Relaxed structures: amorphous Al41B32Si20Zn7 oxide

A learned potential made each cell by melting and quenching, and DFT then relaxed it at 0 K.

A cell of the glass, with its volume free (Al16B12O61Si8Zn3), relaxed in r2SCAN+rVV10:
100
Lattice="10.6654 0 0 0 10.6654 0 0 0 10.6654" pbc="T T T"
Al 4.202 2.181 0.057
B 3.777 6.753 0.119
O 0.088 6.998 0.112
O 0.303 1.702 0.159
O 8.305 7.81 0.218
Si 5.536 4.908 0.283
Al 1.413 8.302 0.36
B 7.14 8.662 0.439
O 5.802 1.336 0.473
B 3.26 10.379 0.604
O 1.38 5.143 0.766
O 1.939 9.966 0.802
O 4.437 3.839 0.909
O 8.031 0.993 1.105
Al 8.188 6.224 1.07
O 3.282 1.015 1.155
Al 2.53 3.932 1.188
B 6.857 1.615 1.298
Al 9.578 1.698 1.261
Al 1.418 0.994 1.415
O 6.458 5.71 1.405
O 4.016 6.612 1.519
O 6.418 8.361 1.539
O 9.427 3.285 1.828
O 1.662 7.783 2.091
O 10.527 0.411 2.223
O 6.665 2.612 2.25
O 1.681 2.634 2.315
Al 5.639 7.123 2.444
O 9.03 6.058 2.614
Al 2.82 6.544 2.909
O 2.616 4.725 2.974
Al 9.249 4.344 3.118
O 8.995 8.913 3.285
B 1.285 8.036 3.43
B 7.156 2.612 3.538
Si 10.122 10.06 3.496
Si 1.542 3.63 3.63
O 4.309 7.351 3.715
O 6.825 6.828 3.803
O 0.824 9.246 3.828
Al 8.537 7.325 3.864
O 7.757 3.828 3.997
O 0.054 4.13 4.087
O 1.658 6.984 4.186
O 7.028 1.539 4.31
O 5.527 9.546 4.497
Zn 6.431 5.179 4.638
O 9.808 0.439 4.652
O 1.958 2.923 5.027
Si 4.584 8.371 5.005
Al 6.2 0.313 5.185
O 4.971 4.192 5.302
Zn 3.732 2.496 5.414
O 9.167 6.802 5.396
O 3.124 8.782 5.586
O 4.842 1.095 5.991
Zn 0.145 3.271 6.032
O 5.319 7.508 6.195
Al 9.362 0.392 6.29
O 7.595 10.502 6.348
O 0.826 7.451 6.566
O 9.309 2.173 6.698
B 4.812 4.301 6.687
Si 10.058 6.747 6.728
Si 2.316 8.006 6.783
O 10.453 5.106 6.988
B 4.624 6.602 6.957
O 3.29 6.754 7.223
O 10.404 10.086 7.239
O 4.139 3.293 7.306
O 5.272 5.441 7.305
O 6.702 2.575 7.431
Al 5.116 1.779 7.628
B 7.242 0.043 7.691
Si 8.19 2.306 7.911
O 2.16 9.085 7.964
O 0.777 3.334 8.103
B 0.431 4.645 8.147
O 9.303 7.272 8.056
O 5.971 10.579 8.072
O 8.209 0.723 8.436
Si 0.877 9.995 8.365
O 1.512 0.746 8.69
O 8.662 3.325 9.068
O 0.693 5.497 9.139
O 4.467 1.397 9.192
Al 1.262 2.255 9.424
Al 9.632 7.847 9.637
O 0.219 9.151 9.681
B 7.958 4.215 9.858
Al 5.556 10.638 9.865
O 6.583 4.052 10.04
O 4.708 6.011 10.061
O 6.914 9.557 10.168
O 2.736 7.403 10.292
O 2.573 2.956 10.352
O 8.647 5.209 10.427
B 0.742 5.798 10.471
O 4.22 9.763 10.63

A cell of the glass, with its volume free (Al16B12O61Si8Zn3), relaxed in r2SCAN+rVV10:
100
Lattice="10.5607 0 0 0 10.5607 0 0 0 10.5607" pbc="T T T"
O 4.175 9.091 0.023
Si 2.448 6.097 0.099
O 6.558 0.141 0.511
O 5.909 4.636 0.543
O 1.572 0.285 0.643
O 9.582 6.527 0.638
Zn 3.6 0.182 0.717
O 3.88 6.79 0.705
O 3.331 2.052 0.885
B 7.153 4.37 0.986
B 9.422 9.847 1.11
O 0.367 2.969 1.211
B 4.059 8.228 1.192
O 8.429 8.869 1.225
O 1.524 5.53 1.264
Al 1.647 1.802 1.653
Si 8.678 7.337 1.725
O 7.295 6.536 1.836
O 5.385 8.303 1.914
O 2.947 8.583 1.997
Al 6.195 9.922 2.019
O 9.673 0.152 2.108
Si 0.915 4.218 2.065
O 7.478 3.87 2.211
O 4.797 0.348 2.552
O 2.237 3.446 2.639
Al 5.94 6.854 2.911
O 5.331 2.666 2.98
O 10.453 4.813 3.128
O 9.465 7.467 3.128
O 1.172 0.777 3.159
B 4.595 1.529 3.199
B 10.357 0.531 3.255
Si 6.48 3.674 3.479
O 4.24 6.671 3.541
O 7.192 9.829 3.47
Al 2.98 7.913 3.568
O 5.928 5.173 3.905
Al 10.47 6.316 3.889
O 3.604 1.658 4.156
O 1.58 7.001 4.22
Al 2.781 3.281 4.283
O 6.801 7.627 4.323
B 7.465 8.862 4.339
O 9.719 0.656 4.425
B 4.491 5.657 4.598
O 7.238 2.898 4.706
Zn 2.366 0.222 4.762
O 3.631 4.654 4.775
O 3.237 9.003 4.936
O 1.224 2.953 4.961
O 8.253 9.049 5.477
B 1.305 6.827 5.616
Al 8.666 0.249 5.696
B 6.581 2.266 5.73
O 10.542 6.395 5.691
O 4.79 6.478 5.83
O 6.974 0.926 6.033
Al 6.376 7.194 6.008
Al 3.829 8.019 6.331
Si 1.392 2.431 6.442
O 5.568 2.867 6.38
O 1.364 0.762 6.484
O 2.194 7.08 6.587
O 5.644 8.712 6.572
O 7.722 6.343 6.689
Zn 9.321 7.668 6.655
O 2.95 2.837 6.76
O 4.415 0.669 7.049
Al 5.908 10.393 7.071
O 9.278 0.316 7.278
Si 4.347 2.257 7.317
O 0.285 8.591 7.315
O 0.33 3.182 7.376
Al 0.301 10.346 7.562
B 7.986 5.499 7.786
O 7.723 4.188 7.907
O 3.503 8.575 7.988
Al 1.767 8.153 8.262
O 4.531 2.7 8.839
O 8.678 6.228 8.753
O 6.118 9.962 8.815
Si 0.305 3.156 9.014
O 1.348 9.973 9.001
Al 8.007 2.921 9.128
O 5.554 6.953 9.105
Al 4.926 8.574 9.07
O 6.957 1.571 9.186
O 9.58 2.291 9.376
O 1.738 2.612 9.405
O 0.067 4.704 9.532
O 1.751 7.072 9.623
B 6.586 0.409 9.76
Al 3.298 3.032 9.99
O 3.38 4.864 9.997
Si 9.319 5.467 10.043
Al 4.989 5.764 10.196
B 0.834 10.244 10.267
O 8.189 4.307 10.535
O 10.098 9.824 10.479

A cell of the glass, with its volume free (Al16B14O63Si8Zn2), relaxed in r2SCAN+rVV10:
103
Lattice="10.654 0 0 0 10.654 0 0 0 10.654" pbc="T T T"
Al 2.811 1.294 0.119
O 7.101 6.907 0.172
B 6.408 0.074 0.479
Si 6.831 2.843 0.468
O 8.431 2.832 0.477
B 0.19 5.27 0.467
O 2.167 8.464 0.526
O 1.524 4.893 0.742
Al 8.919 7.351 0.651
O 1.371 2.186 1.143
O 10.204 6.233 1.074
O 9.421 8.947 1.106
O 3.883 0.95 1.396
B 6.69 7.22 1.482
O 6.745 0.022 1.767
O 6.031 2.723 1.869
O 5.453 7.478 1.863
Si 2.288 8.375 2.161
O 10.431 0.319 2.317
O 4.027 4.744 2.314
Al 2.324 5.195 2.295
O 7.865 7.164 2.257
Si 0.797 1.542 2.54
Si 10.093 9.415 2.461
O 2.872 6.903 2.553
O 0.807 8.583 2.747
Si 3.547 0.375 2.837
O 3.334 9.418 2.787
Al 4.687 6.351 2.923
Al 6.51 1.153 3.077
Al 5.407 3.845 3.154
O 2.121 1.013 3.312
O 6.27 5.393 3.258
O 10.579 2.576 3.378
O 9.142 4.762 3.411
O 1.204 4.815 3.52
Al 7.906 5.935 3.559
O 4.84 0.724 3.784
Si 10.485 4.092 3.931
O 9.189 9.156 3.872
O 6.603 2.752 4.026
O 7.702 0.415 4.199
B 8.389 10.058 4.613
O 4.485 4.072 4.723
O 4.493 6.521 4.828
O 8.22 6.606 5.17
O 5.101 9.23 5.315
B 6.474 2.707 5.355
B 4.399 5.165 5.441
O 0.395 7.956 5.369
O 10.405 3.967 5.591
Al 9.351 7.908 5.596
O 2.686 8.271 5.619
Al 4.765 0.33 5.654
O 3.169 1.137 5.715
B 1.578 7.453 5.68
Si 4.269 7.967 5.764
O 6.038 1.583 5.998
O 8.483 9.569 5.974
O 1.755 6.128 6.082
O 6.965 3.65 6.228
O 0.991 2.022 6.255
B 0.724 3.363 6.363
B 2.114 1.267 6.464
Zn 8.042 5.194 6.602
O 4.316 5.12 6.814
O 1.407 4.11 7.288
B 1.457 5.5 7.26
O 4.619 7.438 7.278
O 9.539 7.365 7.317
O 4.509 10.548 7.471
Al 6.951 2.34 7.56
Si 8.291 9.997 7.646
O 2.087 0.518 7.743
B 4.576 6.149 7.692
O 7.223 0.519 7.944
O 9.757 10.466 8.083
B 3.422 0.235 8.202
O 7.719 8.616 8.239
O 8.337 3.145 8.267
O 7.595 6.171 8.261
O 5.418 2.291 8.391
O 1.26 6.187 8.408
B 8.439 7.393 8.356
Al 0.145 7.475 8.605
Al 0.527 0.394 8.865
Al 5.612 0.509 8.986
O 4.849 5.734 8.969
O 1.032 8.911 9.085
Zn 4.449 3.683 9.199
O 0.176 2.068 9.389
O 3.754 0.44 9.491
Al 9.325 3.009 9.643
Al 6.508 5.765 9.616
O 9.32 7.336 9.561
O 2.857 2.884 9.901
O 10.4 4.379 10.137
O 6.048 9.855 10.187
O 6.281 4.174 10.349
B 1.597 9.288 10.277
O 1.478 0.014 10.415
Al 1.23 3.306 10.364
O 6.393 1.398 10.466

A cell of the glass, with its volume free (Al16B12O61Si8Zn3), relaxed in r2SCAN+rVV10:
100
Lattice="10.9281 0 0 0 10.9281 0 0 0 10.9281" pbc="T T T"
O 3.288 3.642 0.003
O 9.869 5.8 0.032
Al 9.257 7.414 0.097
O 4.084 8.529 0.234
O 1.628 8.285 0.437
B 8.638 1.69 0.462
O 1.188 1.852 0.507
O 6.329 7.185 0.472
B 2.872 7.665 0.61
Al 3.054 2.06 0.666
B 7.144 10.693 0.662
O 9.647 2.474 0.93
O 1.112 5.163 0.864
O 8.174 0.587 1.124
O 5.74 2.227 1.198
Al 5.495 8.419 1.422
O 6.854 9.62 1.463
Si 0.07 2.002 1.749
O 8.762 7.513 1.763
O 3.05 7.138 1.932
O 3.07 1.374 2.21
O 10.753 0.601 2.426
B 6.062 2.322 2.519
O 7.799 5.089 2.466
Al 0.677 4.811 2.564
O 0.557 3.137 2.742
Si 8.822 6.284 2.842
O 7.252 2.874 2.93
Zn 7.864 8.869 3.028
O 10.276 5.712 3.09
O 5.63 8.332 3.186
B 7.515 4.113 3.428
Si 2.301 7.139 3.359
O 0.888 7.934 3.41
O 5.236 1.893 3.54
Si 3.619 1.798 3.644
O 2.021 5.449 3.656
O 3.13 3.371 3.896
O 9.547 9.506 3.892
Al 10.239 0.283 4.024
O 8.248 7.079 4.18
B 2.818 4.515 4.47
O 3.232 7.562 4.548
Si 0.013 8.813 4.478
O 7.498 4.465 4.747
Al 4.88 8.043 4.736
O 0.755 10.28 4.718
O 3.085 0.838 4.786
O 9.652 1.444 5.082
Al 7.363 6.092 5.316
O 5.712 6.696 5.522
O 3.205 4.848 5.73
Al 2.027 10.919 5.841
O 10.823 8.088 5.895
O 4.745 9.114 6.152
Al 10.135 2.113 6.578
O 2.372 9.224 6.591
O 0.774 1.02 6.811
O 0.018 3.619 6.83
B 3.736 9.148 7.018
O 1.397 6.13 7.101
O 7.485 6.434 7.112
Al 1.122 7.94 7.088
Si 2.913 5.495 7.171
Al 5.627 6.41 7.303
O 2.961 0.735 7.455
O 5.527 4.684 7.615
O 3.852 6.769 7.576
B 1.769 1.355 7.704
O 8.86 2.044 7.836
Al 0.209 4.936 7.852
O 9.783 5.944 8.115
O 2.884 4.507 8.445
Si 8.267 5.896 8.444
O 3.924 9.154 8.423
B 6.265 4.025 8.533
O 1.584 2.069 8.844
O 1.078 8.135 8.776
Zn 3.721 2.842 8.996
O 7.488 4.567 8.962
B 8.912 1.691 9.113
O 5.715 2.896 9.119
O 5.728 7.124 9.077
Zn 3.335 10.729 9.31
Al 4.056 7.686 9.41
O 9.919 0.925 9.638
O 0.696 4.832 9.607
O 7.981 7.032 9.703
O 1.38 10.437 9.913
Al 0.637 1.09 9.959
B 6.626 7.113 10.127
Si 0.774 8.911 10.147
O 7.985 2.061 10.173
O 4.024 1.253 10.292
Al 2.401 4.946 10.282
O 3.063 6.588 10.393
O 6.4 0.009 10.494
Al 5.941 1.715 10.46
O 10.143 8.789 10.517
B 0.13 5.273 10.804

A cell of the glass, with its volume free (Al16B12O59Si7Zn3), relaxed in r2SCAN+rVV10:
97
Lattice="10.7585 0 0 0 10.7585 0 0 0 10.7585" pbc="T T T"
B 5.45 10.631 0.043
O 6.771 0.174 0.173
O 9.166 4.967 0.598
Si 5.8 6.841 0.671
O 9.114 9.286 0.698
O 6.553 5.426 0.809
B 9.303 6.324 0.831
O 6.92 2.724 0.901
O 4.699 0.671 1.114
O 6.722 7.965 1.307
Al 7.661 4.271 1.423
O 4.35 6.709 1.399
Al 6.601 1.073 1.646
O 3.727 4.375 1.603
Al 1.72 9.409 1.55
Al 8.219 8.502 1.947
B 3.975 5.571 2.116
O 9.323 6.921 2.054
O 3.447 9.329 2.231
O 1.282 7.846 2.261
O 1.24 0.073 2.423
O 10.037 2.299 2.516
Si 4.34 10.636 2.532
O 5.894 10.426 2.939
O 7.672 1.223 3.047
O 8.008 3.894 3.063
Al 0.123 6.85 3.098
Al 0.651 1.52 3.172
Si 8.708 2.476 3.391
Zn 3.04 7.682 3.366
O 0.787 5.309 3.464
O 3.867 5.908 3.473
O 8.252 9.112 3.532
O 3.584 0.782 3.66
O 1.751 2.853 3.794
Al 7.193 10.512 4.237
Zn 1.94 10.332 4.347
Al 3.319 2.306 4.513
O 4.778 3.303 4.621
Si 1.19 4.268 4.621
O 10.435 7.56 4.62
O 0.523 0.798 4.784
Al 4.164 4.949 4.928
O 2.341 8.611 4.91
O 8.939 2.207 4.95
Al 9.132 8.737 5.127
O 2.559 4.556 5.431
O 6.106 0.715 5.518
O 6.206 9.222 5.487
O 8.509 10.449 5.471
O 0.001 4.037 5.676
Al 0.923 8.105 5.835
Al 10.05 0.341 5.921
Zn 6.2 2.603 5.89
O 5.213 5.841 5.935
O 7.975 7.676 5.942
O 3.002 1.703 6.201
B 6.775 8.15 6.187
O 10.562 9.408 6.206
Al 9.449 3.139 6.311
B 5.979 10.373 6.349
O 7.725 3.462 6.787
B 3.912 2.13 6.996
B 5.809 6.221 7.055
O 1.575 7.074 7.086
O 10.058 1.633 7.211
O 6.003 7.618 7.261
O 4.932 2.624 7.512
O 5.823 10.209 7.641
B 2.343 7.824 7.899
O 6.282 5.369 8.004
O 1.981 9.155 8.096
Si 7.481 4.319 8.162
B 0.146 1.701 8.339
O 8.926 5.015 8.299
O 3.54 7.453 8.472
O 0.828 0.629 8.765
O 0.192 2.941 8.893
Al 5.927 8.861 8.852
O 10.247 9.162 9.044
O 7.64 8.63 9.236
Si 0.982 9.822 9.178
O 7.266 3.365 9.443
B 4.135 6.619 9.372
Al 9.906 5.314 9.639
B 1.151 3.651 9.668
O 3.755 5.427 9.742
O 0.785 4.956 9.877
O 5.371 7.212 9.853
Si 9.031 8.69 9.974
O 4.888 9.746 10.023
O 2.256 3.077 10.125
O 5.024 2.948 10.237
B 6.318 2.988 10.37
O 9.482 6.983 10.361
Al 3.669 3.943 10.638
O 1.542 9.58 10.636

A cell of the glass, with its volume free (Al16B12O60Si8Zn2), relaxed in r2SCAN+rVV10:
98
Lattice="10.7642 0 0 0 10.7642 0 0 0 10.7642" pbc="T T T"
O 4.483 2.684 0.136
O 6.432 7.211 0.336
O 7.165 2.742 0.392
O 9.787 2.413 0.451
O 8.853 5.099 0.459
O 8.547 9.906 0.47
O 5.343 4.808 0.566
O 1.748 2.233 0.912
B 4.449 3.877 0.909
O 10.753 10.609 1.027
B 9.756 9.694 1.061
Al 8.534 3.547 1.162
Si 5.67 6.25 1.348
Al 0.205 1.49 1.43
Al 2.85 5.757 1.641
O 4.532 10.11 1.556
O 3.449 4.015 1.837
O 9.968 8.485 1.751
O 4.244 6.75 1.904
B 3.661 10.69 2.496
O 3.59 1.245 2.641
Al 2.398 2.519 2.62
O 6.615 5.735 2.561
O 1.453 6.027 2.596
O 8.859 3.434 2.839
O 0.661 1.836 3.083
O 2.847 9.807 3.178
Si 9.646 8.235 3.302
B 1.266 6.957 3.529
O 8.191 7.588 3.54
B 3.222 8.641 3.77
Si 7.353 6.265 3.883
B 9.073 4.037 4.013
O 10.724 7.173 4.036
O 2.281 7.697 4.067
O 9.756 9.585 4.125
O 2.261 3.282 4.198
O 4.528 8.505 4.174
O 8.319 5.11 4.461
Al 0.57 2.389 4.781
O 10.014 3.619 4.951
O 6.266 6.65 5.026
Si 5.14 7.728 5.439
Al 10.316 10.122 5.636
O 10.365 1.098 5.664
Al 3.151 3.272 5.704
O 4.709 2.688 6.014
Zn 10.642 7.31 6.199
O 1.659 2.44 6.347
O 6.002 8.929 6.292
O 0.801 9.042 6.33
O 4.032 7.129 6.383
O 2.798 4.837 6.512
O 7.826 2.367 6.631
O 3.823 9.964 6.591
B 5.143 10.138 6.638
Zn 9.084 3.932 6.7
O 0.421 5.551 6.734
O 8.86 10.218 6.735
O 8.707 7.624 6.826
O 5.955 0.366 6.988
Al 6.042 2.151 6.978
Al 9.051 1.177 7.065
B 1.655 5.321 7.149
O 7.878 5.337 7.133
Al 7.645 9.046 7.136
Al 2.238 9.582 7.295
O 5.437 4.959 7.523
B 6.588 5.574 7.574
Al 3.944 5.897 7.607
Si 1.319 1.813 7.81
B 8.336 6.63 7.779
O 1.597 0.273 7.915
O 10.456 1.982 8.065
O 6.835 6.839 8.179
O 2.196 5.75 8.412
O 5.894 2.535 8.698
O 2.601 8.55 8.67
O 2.109 2.693 8.913
O 9.158 3.942 8.914
O 9.146 6.557 8.906
O 7.163 9.162 8.87
O 8.413 0.998 8.962
O 4.466 7.035 8.974
B 3.757 8.195 9.165
Al 9.437 2.32 9.498
Al 6.12 7.784 9.522
B 1.683 5.631 9.74
Si 9.552 5.271 9.796
O 0.394 5.322 9.935
O 4.704 9.023 9.901
Al 7.686 10.492 9.902
O 3.38 0.43 10.134
Si 6.004 2.221 10.218
Al 2.803 2.021 10.333
O 6.029 0.495 10.427
O 2.576 5.771 10.704
Si 4.588 10.416 10.759
